Relaxed surfaces of W13Te4Se22Ag (R3)

Miller indices refer to the conventional cell with roughly a = 12.0 Å, c = 22.3 Å. A slab's termination, or an adsorbate's site, needn't be the most stable one. Unless it was free, the lattice is the bulk crystal's, which may come from another functional.

A (02-21) slab (3 Ag, 66 Se, 12 Te and 39 W atoms), relaxed in r2SCAN+rVV10 with the first 46 atoms held:
120
Lattice="12.0345 0 0 -6.0172 15.1262 0 0 0 29.7125" pbc="T T F"
W 11.06 0.717 11.985
Se 3.18 14.137 12.127
Te 6.017 2.71 12.199
W -2.305 8.172 12.442
Se 4.63 9.854 12.498
Se 7.856 6.446 12.559
W 2.359 0.571 12.768
Te 6.515 13.737 12.776
Se 9.284 2.26 12.938
W 0.925 8.025 13.231
Se 7.88 9.665 13.299
Se -0.915 6.278 13.38
W 5.544 0.428 13.612
Se 0.451 1.981 13.675
Se -2.265 13.773 13.67
W 4.163 7.826 13.945
Se 2.312 6.107 14.147
Se -0.921 9.56 14.055
W 8.751 0.204 14.326
Ag 6.017 11.409 14.252
Se 3.672 1.894 14.491
Se 0.886 13.595 14.466
W 7.399 7.637 14.743
Se 5.538 5.905 14.849
Se 2.347 9.369 14.839
W 6.017 15.073 15.116
Te 4.061 13.157 15.233
Se 6.952 1.698 15.299
W -1.409 7.543 15.512
Se 8.837 5.755 15.641
Se 5.543 9.113 15.638
W -2.738 14.926 15.871
Se 10.189 1.427 16.025
Te -4.56 12.959 16.073
W 1.882 7.354 16.309
Se -3.282 8.998 16.414
Se 0 5.666 16.466
W 0.473 14.741 16.688
Se 1.394 1.247 16.785
Se -1.359 13.003 16.822
W 5.043 7.083 17.057
Se 3.18 5.377 17.198
Te 0 9.076 17.271
W 3.712 14.539 17.514
Se 4.63 1.094 17.57
Se 1.838 12.812 17.631
Se 10.613 2.168 6.876
Se 5.658 3.22 6.922
Se -2.992 9.832 7.314
Te 0.488 8.113 7.405
Se 4.393 10.916 7.433
Se 2.053 0.244 7.48
W 3.932 1.823 7.977
Ag 1.207 5.643 7.955
Se 2.114 3.358 8.263
Se -0.902 14.786 8.329
W 2.628 9.524 8.352
W 6.561 1.664 8.572
Se 3.726 7.282 8.604
Se 0.933 11.09 8.943
Se 2.306 15.003 8.932
W 10.203 1.579 9.005
W 5.232 9.208 8.99
Se 6.905 7.349 9.301
W -3.334 9.117 9.414
W 1.328 1.295 9.69
Se 5.509 14.702 9.694
Se 8.269 3.09 9.784
Te -1.878 6.925 9.999
W 0.043 8.849 10.094
Se 6.846 10.59 10.323
W 4.687 1.104 10.439
Se -0.445 2.865 10.617
Se -3.233 14.524 10.569
W 3.293 8.539 10.799
Te 1.371 6.634 10.921
Se -1.814 10.296 11.015
W 7.889 0.972 11.263
Se 2.791 2.591 11.321
Se 0.034 14.358 11.437
W 6.495 8.373 11.643
Se 4.656 6.618 11.765
Se 1.466 10.027 11.789
W 8.398 6.937 17.827
Te 6.502 5.007 17.984
Se 3.267 8.631 18.008
W -5.087 14.358 18.312
Se 7.854 0.901 18.39
Se 5.1 12.604 18.42
W -0.477 6.818 18.628
Se 9.797 4.966 18.707
Se 6.49 8.363 18.717
W -1.873 14.174 18.988
Se 11.121 0.766 19.161
Se -3.688 12.343 19.167
W 2.774 6.592 19.41
Se 0.869 4.806 19.598
Se -2.322 8.338 19.55
Ag 6.079 2.755 19.666
W 1.372 13.978 19.816
Se 2.348 0.631 19.949
Se -0.491 12.169 19.954
W 6.076 6.442 20.27
Se 0.906 8.106 20.439
W 4.493 13.844 20.489
Te 4.089 4.514 20.631
Se 5.53 0.335 20.78
W -2.457 6.228 20.789
Se 2.761 12.09 20.768
Se 4.151 7.757 21.152
W -3.776 13.662 21.195
Te 7.583 4.324 21.403
W -0.104 6.108 21.434
Se 8.725 0.143 21.501
W -1.435 13.463 21.791
Se 7.523 7.508 21.907
Se 6.042 12.279 21.871
Te 6.025 14.696 22.63
Se -1.579 5.706 23.205
Se -2.899 13.001 23.566

A (12-35) slab (4 Ag, 88 Se, 16 Te and 52 W atoms), relaxed in r2SCAN+rVV10 with the first 58 atoms held:
160
Lattice="10.1222 0 0 -2.9682 31.0262 0 0 0 26.5883" pbc="T T F"
W 4.731 7.016 11.168
Se 1.132 0.849 11.374
W 4.226 3.694 11.406
Se 2.211 29.426 11.396
Te 1.241 22.875 11.612
Se 1.657 26.224 11.584
W 3.607 0.374 11.67
Ag 3.995 22.419 11.841
Se 7.166 25.234 11.816
Te -2.596 28.606 11.771
Se 6.676 21.97 12.004
W 0.088 28.167 11.964
Se 0.569 19.552 12.076
W -0.46 24.917 12.103
Se 6.054 18.734 12.239
W -0.978 21.538 12.331
Se -0.048 16.349 12.378
Se -0.538 13.084 12.51
Se 5.497 15.423 12.472
W -1.587 18.347 12.607
Se 9.058 9.737 12.725
Se 5.026 12.14 12.678
W 7.972 15.011 12.833
Se 4.462 8.842 12.892
Se 8.531 6.484 13.022
W 7.505 11.73 13.022
Se 3.936 5.557 13.099
Se 7.998 3.214 13.25
W 6.942 8.447 13.235
Se 3.4 2.278 13.339
Se 4.474 30.922 13.439
W 6.412 5.18 13.524
Se 3.904 27.674 13.634
W 5.889 1.899 13.722
Se -0.167 30.044 13.652
Te 3.566 24.407 13.766
Se -0.741 26.716 13.87
W 2.332 29.635 13.919
Te 2.974 20.944 13.992
Se -1.226 23.432 14.015
W 1.763 26.372 14.108
Se 2.211 17.756 14.336
Se -1.836 20.206 14.314
W 1.257 23.05 14.346
Se 1.657 14.554 14.524
Te 1.241 11.205 14.552
W 0.639 19.73 14.61
Te 7.526 16.936 14.711
Ag 3.995 10.749 14.781
Se 7.166 13.564 14.755
Se 6.676 10.301 14.944
W 0.088 16.497 14.903
Se 0.569 7.883 15.016
W -0.46 13.247 15.042
Se 6.054 7.064 15.179
Se -0.048 4.679 15.318
W 9.144 9.868 15.271
Se 5.497 3.753 15.412
Se 4.56 23.887 6.554
Se 3.332 19.143 6.665
Se 2.641 15.628 6.941
Se 1.946 12.03 7.227
Se -2.04 26.571 7.225
Te 1.39 8.828 7.545
Se 7.805 23.2 7.535
Te 6.51 16.715 7.708
Se 6.803 20.079 7.726
Se 7.055 30.809 7.699
Se 0.955 6.195 7.823
Te 5.622 13.36 7.99
W 6.844 28.51 8.045
W 5.575 22.303 8.105
W 6.224 25.042 8.09
W 4.769 18.632 8.326
Se -0.074 2.969 8.356
Se 5.212 10.076 8.406
W 4.219 15.655 8.533
Te 4.035 3.574 8.619
Se 4.651 6.883 8.605
W 3.524 11.805 8.846
Se 3.21 0.35 9.095
W 3.25 8.798 9.346
Se 0.051 27.999 9.387
W 2.626 5.739 9.466
Se 5.446 27.099 9.452
W 1.814 2.517 9.617
Se -0.495 24.759 9.599
W -1.722 29.672 9.578
Se 4.467 20.679 9.799
Se -1.065 21.364 9.819
Se 5.046 23.887 9.913
W -2.096 26.691 9.889
Se -1.625 18.14 10.077
W 7.521 23.398 10.058
Se 3.287 13.967 10.261
Se 7.918 14.883 10.292
Se 3.796 17.369 10.272
W 6.943 20.115 10.31
Se 7.393 11.616 10.485
W 6.359 16.879 10.544
Se 6.865 8.332 10.709
Te 6.522 5.001 10.803
W 5.813 13.582 10.757
Ag 9.189 2.913 10.85
Se 2.707 10.726 10.889
Te 5.919 1.62 10.999
W 5.275 10.298 10.976
Se 2.157 7.479 11.151
Se 1.723 4.271 11.328
Se 9.654 1.378 15.393
Se 5.036 0.459 15.637
W 8.528 6.688 15.573
Se 6.153 29.057 15.622
W 7.953 3.318 15.755
Se 1.472 28.208 15.84
Se 5.665 25.839 15.872
W 7.511 0.033 15.954
Se 1.011 24.912 16.04
Ag -1.267 30.453 15.997
W 3.947 27.792 16.14
Se 5.086 22.5 16.183
Se 4.545 19.34 16.323
Se 0.402 21.639 16.264
W 3.494 24.509 16.439
Se 4.012 16.037 16.474
Se -0.142 18.362 16.593
W 2.878 21.252 16.666
Te 3.656 12.697 16.833
Se -0.671 15.053 16.837
Se 8.909 11.772 16.94
W 2.376 18.025 16.851
W 1.845 14.791 17.039
Te 3.045 9.292 17.086
Se 8.249 8.552 17.276
W 1.258 11.437 17.292
W 0.573 8.203 17.474
W -0.162 4.336 17.708
Te 7.508 5.223 17.749
Se 7.19 1.854 17.75
W 9.62 1.864 17.769
Se 3.689 29.635 17.939
W 5.979 28.843 18.043
Se 3.131 26.406 18.166
W 5.544 26.387 18.218
Se 2.514 23.169 18.389
Se 1.95 19.837 18.606
W 4.824 22.552 18.59
Te -2.023 30.601 18.559
Se 1.221 6.291 18.673
W 4.364 19.717 18.728
W 4.05 16.414 18.854
Se 1.605 16.585 18.85
Se 1.222 13.226 18.954
Se 6.505 24.147 19.146
Se 0.552 9.962 19.193
Se 1.057 2.978 19.296
Se 5.893 17.897 19.316
Se 4.527 14.433 19.79
Se 7.018 27.496 19.805
Se 4.898 21.154 20.587

A (13-41) slab (4 Ag, 88 Se, 16 Te and 52 W atoms), relaxed in r2SCAN+rVV10 with the first 80 atoms held:
160
Lattice="16.2791 0 0 0.757 19.7875 0 0 0 25.0479" pbc="T T F"
Ag 12.35 16.405 10.236
W 9.538 1.235 10.687
W 2.002 2.791 10.728
W 10.896 4.262 10.729
W 3.422 5.724 10.723
W 4.789 8.867 10.7
W 14.995 13.38 10.721
W 7.494 14.876 10.718
W 16.366 16.424 10.739
W 8.946 17.935 10.725
W 1.367 19.485 10.723
W 12.282 7.31 10.775
W 13.612 10.36 10.783
W 6.1 11.892 10.771
Te 5.923 6.497 11.337
Se 7.093 9.662 11.422
Se 1.008 14.161 11.45
Se 2.368 17.273 11.443
Se 2.875 0.537 11.487
Se 11.835 2.029 11.46
Se 4.319 3.478 11.465
Se 13.194 5.04 11.498
Se 14.555 8.122 11.531
Se 15.907 11.156 11.52
Se 8.423 12.632 11.458
Te 10.003 15.524 11.485
Te 11.449 18.735 11.503
Se 7.496 0.292 11.883
Te 15.985 1.962 11.942
Se 8.834 3.345 11.885
Se 1.332 4.925 11.921
Se 10.211 6.401 11.903
Se 2.774 7.89 11.897
Se 11.504 9.462 11.874
Se 4.046 10.96 11.927
Se 12.889 12.53 11.871
Se 5.44 14.043 11.946
Se 14.308 15.513 11.906
Se 6.889 17.04 11.902
Se 15.602 18.555 11.904
Ag 7.902 5.596 13.102
W 1.652 1.084 13.637
W 10.546 2.571 13.587
W 3.045 4.067 13.585
W 11.917 5.615 13.605
W 4.498 7.127 13.591
W 13.198 8.677 13.589
W 5.846 10.213 13.554
W 14.59 11.77 13.594
W 7.205 13.241 13.596
W 16.01 14.703 13.589
W 8.59 16.288 13.642
W 1.098 17.845 13.566
W 9.921 19.339 13.649
Te 2.232 15.476 14.203
Se 3.975 1.824 14.325
Se 12.839 3.352 14.316
Se 14.198 6.464 14.31
Se 8.143 11.008 14.327
Se 0.627 12.457 14.331
Se 3.401 18.64 14.288
Se 11.459 0.347 14.386
Te 5.555 4.716 14.351
Te 7.001 7.926 14.369
Se 15.463 9.516 14.354
Se 9.502 14.019 14.364
Se 10.864 17.101 14.397
Se 8.441 1.721 14.737
Se 3.805 9.271 14.749
Se 7.813 18.441 14.74
Se 15.877 0.151 14.793
Se 0.992 3.234 14.812
Se 9.86 4.705 14.773
Se 2.441 6.231 14.768
Se 11.154 7.746 14.77
Te 12.294 10.941 14.808
Se 5.143 12.324 14.751
Se 13.919 13.904 14.787
Se 6.52 15.38 14.769
Se 15.362 16.868 14.764
Se 2.631 2.275 6.565
Se 10.48 0.809 6.68
Se 8.599 14.449 6.795
Te 14.032 6.336 7.21
Te 15.459 9.657 7.223
Se 6.365 8.027 7.327
Se 14.53 17.31 7.276
Te 10.576 17.263 8.31
W 8.947 0.034 8.419
W 1.151 1.569 8.37
W 10.053 2.486 8.395
W 2.454 3.91 8.37
W 6.941 13.697 8.408
Se 4.774 4.762 8.499
Se 16.359 12.994 8.483
W 15.439 15.392 8.506
W 8.078 16.146 8.493
W 16.549 17.917 8.549
Se 2.686 19.005 8.527
W 13.2 8.659 8.591
W 5.496 9.984 8.551
Se 7.7 11.325 8.641
W 14.324 11.52 8.647
Te 4.478 12.562 8.563
Se 1.574 15.837 8.606
Se 12.369 3.285 8.661
Se 9.51 4.964 8.677
W 11.95 5.844 8.725
Se 1.998 6.399 8.669
W 4.394 7.372 8.686
Se 10.803 7.981 8.686
Se 11.996 10.864 8.696
Se 7.45 18.626 8.684
Se 15.153 0.543 8.826
Se 3.102 9.477 8.842
Se 13.312 14.035 8.805
Ag 15.929 7.499 9.04
Se 7.673 2.06 9.065
Se 16.39 3.694 9.144
Se 5.704 15.765 9.07
W 10.15 1.062 16.413
W 2.766 2.448 16.44
W 11.564 3.803 16.409
W 12.99 7.146 16.394
W 6.879 11.51 16.44
W 15.598 13.045 16.429
Ag 4.137 14.496 16.39
W 8.239 14.563 16.445
W 9.425 17.522 16.419
W 2.187 19.245 16.403
W 4.082 5.491 16.513
W 5.43 8.542 16.508
W 14.293 10.059 16.465
W 0.759 16.129 16.452
Se 3.672 0.231 17.223
Se 12.478 1.669 17.213
Se 15.246 7.856 17.198
Se 16.507 10.791 17.241
Se 10.465 15.398 17.247
Se 4.952 3.211 17.32
Se 7.73 9.385 17.321
Se 9.078 12.386 17.309
Se 6.285 6.33 17.395
Te 3.181 16.947 17.508
Se 9.485 3.087 17.642
Se 4.781 10.643 17.636
Te 1.698 13.77 17.558
Se 7.44 16.684 17.607
Se 0.759 1.524 17.661
Se 2.099 4.588 17.686
Te 13.768 4.836 17.683
Se 3.395 7.637 17.653
Se 12.247 9.113 17.667
Se 13.65 12.221 17.679
Se 6.232 13.63 17.706
Se 15.118 15.181 17.707
Se 16.567 18.202 17.727
Se 11.304 18.687 17.745
Se 11.412 5.851 17.951
Te 8.961 19.722 17.998

A (13-44) slab (5 Ag, 110 Se, 20 Te and 65 W atoms), relaxed in r2SCAN+rVV10 with the first 79 atoms held:
200
Lattice="15.7254 0 0 5.3886 22.9266 0 0 0 26.8659" pbc="T T F"
Se 14.699 4.812 11.645
Se 1.788 6.597 11.632
Se 4.612 8.366 11.649
Se 13.131 13.665 11.645
Se 9.071 1.224 11.659
Se 11.848 3.048 11.66
Se 7.475 10.063 11.721
Se 10.355 11.84 11.707
Se 15.975 15.333 11.701
Se 5.982 18.897 11.684
Se 8.754 20.697 11.664
Se 11.6 22.375 11.655
Te 18.964 16.906 11.813
Te 15.329 0.617 12.492
W 4.97 1.436 12.63
W 7.851 3.226 12.625
W 10.621 5.053 12.61
W 13.46 6.809 12.594
W 3.362 10.351 12.64
W 6.22 12.095 12.602
W 9.043 13.838 12.561
W 11.878 15.657 12.584
Te 9.277 16.515 12.64
W 14.789 17.388 12.602
Te 12.27 18.369 12.624
W 20.389 20.863 12.585
W 7.548 22.713 12.593
Se 2.588 2.278 12.69
Se 5.419 3.926 12.749
Se 8.182 5.736 12.674
Se 11.046 7.561 12.667
W 16.279 8.565 12.66
Se 13.854 9.308 12.742
Se 16.666 11.075 12.748
Se 3.796 12.863 12.71
Se 6.61 14.593 12.677
W 17.599 19.106 12.668
Se 15.192 19.893 12.687
Se 17.959 21.606 12.651
Ag 13.938 2.872 13.399
Se 9.803 3.281 14.245
Se 12.575 5.081 14.224
Se 15.421 6.76 14.216
Se 2.555 8.535 14.22
Se 5.333 10.359 14.221
Se 8.183 12.123 14.206
Se 10.998 13.908 14.192
Se 13.822 15.676 14.21
Se 6.616 20.976 14.205
Se 16.685 17.374 14.282
Se 19.565 19.15 14.268
Se 9.459 22.644 14.262
Te 7.06 1.29 14.374
W 15.7 0.041 15.145
W 8.485 5.247 15.146
Te 8.814 7.928 15.052
W 18.253 21.149 15.122
Te 13.098 0.9 15.201
W 2.885 1.773 15.163
Te 16.092 2.753 15.185
W 5.694 3.49 15.229
Se 3.287 4.278 15.248
Se 6.055 5.991 15.212
W 11.369 7.097 15.154
W 14.18 8.747 15.19
W 17.061 10.537 15.186
W 4.106 12.364 15.171
Se 17.392 13.047 15.235
W 6.944 14.12 15.154
Se 4.53 14.872 15.228
W 9.764 15.876 15.22
W 12.572 17.662 15.201
W 15.43 19.406 15.162
Se 15.82 21.904 15.237
Se 11.798 9.589 15.251
Se 14.629 11.237 15.31
Se 7.338 16.619 15.303
Se 10.151 18.386 15.309
Se 13.006 20.174 15.271
Se 6.24 9.466 6.029
Te 6.186 2.334 6.424
Te 9.331 4.259 6.404
Te 2.748 8.42 7.075
Se 8.61 18.167 7.052
Te 10.152 8.78 7.337
Se 3.457 0.006 7.463
Se 12.642 5.725 7.506
Se 11.039 13.545 7.51
Se 13.64 15.753 7.549
Se 16.82 17.041 7.527
Se 19.68 18.893 7.487
Se 6.244 21.209 7.524
Se 15.405 7.291 7.565
Ag 16.914 10.524 7.551
Se 7.947 12.208 7.577
Se 15.364 12.483 7.655
W 7.772 9.764 7.893
W 5.28 8.501 8.045
W 8.536 20.474 7.955
W 8.406 2.252 8.115
W 6.435 18.784 8.055
W 5.853 0.46 8.223
W 11.155 3.79 8.24
W 15.015 5.004 8.247
Se 1.5 3.907 8.262
W 10.147 11.245 8.261
W 15.794 14.801 8.286
Se 10.729 1.421 8.625
W 1.699 6.342 8.594
Se 13.553 22.724 8.621
W 13.325 13.517 8.666
Se 10.906 20.793 8.734
Se 13.591 2.956 8.769
W 19.013 16.858 8.813
Se 4.263 6.335 9.091
Se 5.824 16.739 9.318
Se 12.354 11.216 9.384
Se 17.982 14.576 9.399
Se 7.196 7.965 9.482
Se 7.345 3.905 9.856
Te 3.101 11.078 9.947
Ag 8.643 18.225 9.937
Se 4.599 2.006 9.954
Se 10.272 5.579 9.951
W 2.861 8.415 9.975
Te 11.392 16.265 9.968
W 6.772 20.674 10.015
Se 1.689 0.307 10.141
W 12.781 5.063 10.082
W 15.256 6.682 10.129
Te 15.911 9.335 10.084
W 5.59 10.01 10.058
W 8.392 11.835 10.094
Se 5.94 12.54 10.103
W 11.003 13.508 10.072
Se 8.64 14.342 10.095
W 14.114 15.588 10.087
W 16.756 16.988 10.103
Se 14.464 18.069 10.122
W 19.91 18.926 10.089
Se 17.384 19.492 10.148
Se 20.047 21.414 10.103
W 9.401 22.452 10.054
Se 12.935 7.563 10.198
W 7.068 1.426 10.291
W 9.695 3.106 10.266
Ag 7.471 10.172 16.209
Se 10.459 5.319 16.737
Se 14.58 17.624 16.75
Se 20.227 21.201 16.728
Se 1.927 0.041 16.757
Se 7.652 3.535 16.841
Se 13.296 7.007 16.802
Se 3.26 10.646 16.84
Se 6.021 12.426 16.814
Se 8.922 14.051 16.769
Se 11.769 15.829 16.786
Se 17.42 19.414 16.762
Se 4.776 1.761 16.86
Te 16.255 8.639 16.993
Te 17.889 15.412 17.585
W 3.507 3.797 17.693
W 6.299 5.508 17.664
W 9.224 7.264 17.705
W 12.13 9.054 17.696
W 14.862 10.873 17.747
W 17.639 12.634 17.704
W 4.777 14.476 17.689
W 7.581 15.945 17.717
W 10.691 17.908 17.705
W 13.386 19.624 17.706
W 16.192 21.41 17.692
W 13.63 0.214 17.769
W 0.716 2.001 17.767
Se 3.903 6.28 17.802
Se 15.22 13.353 17.827
Se 5.218 16.903 17.81
Se 1.154 4.538 17.903
Se 12.502 11.59 17.866
Se 10.958 20.362 17.888
Se 11.166 0.918 17.958
Se 14.037 2.711 17.998
Te 6.619 8.191 18.062
Te 9.573 9.989 18.094
Se 13.801 22.048 18.054
Se 8.244 18.346 18.424
Ag 16.696 17.414 18.977
Se 12.575 17.883 19.334
Se 18.142 21.434 19.332
Se 15.536 0.288 19.381
Se 2.565 2.124 19.388
Se 5.404 3.916 19.358
Se 8.17 5.782 19.368
Se 11.042 7.502 19.37
Se 13.905 9.154 19.39
Se 16.77 11.053 19.411
Se 3.717 13.01 19.391
Se 6.695 14.414 19.383
Se 15.367 19.606 19.354
Te 9.435 16.474 19.68
